Relaxed crystal structures

ZrFe4Si2 (P42/mnm), relaxed in PBEsol:
{"group": "P4_2/mnm", "cell": {"a": 6.867, "c": 3.666}, "sites": [["Zr", "2a", 0, 0, 0], ["Fe", "8i", 0.1492, 0.5868, 0], ["Si", "4f", 0.2822, 0.2822, 0]]}

YCo4Si2 (P42/mnm), relaxed in r2SCAN:
{"group": "P4_2/mnm", "cell": {"a": 7.037, "c": 3.772}, "sites": [["Y", "2a", 0, 0, 0], ["Co", "8i", 0.1502, 0.5885, 0], ["Si", "4f", 0.2824, 0.2824, 0]]}

VFe4Si2 (P42/mnm), relaxed in r2SCAN:
{"group": "P4_2/mnm", "cell": {"a": 6.646, "c": 3.894}, "sites": [["V", "2a", 0, 0, 0], ["Fe", "8i", 0.139, 0.6091, 0], ["Si", "4f", 0.2897, 0.2897, 0]]}
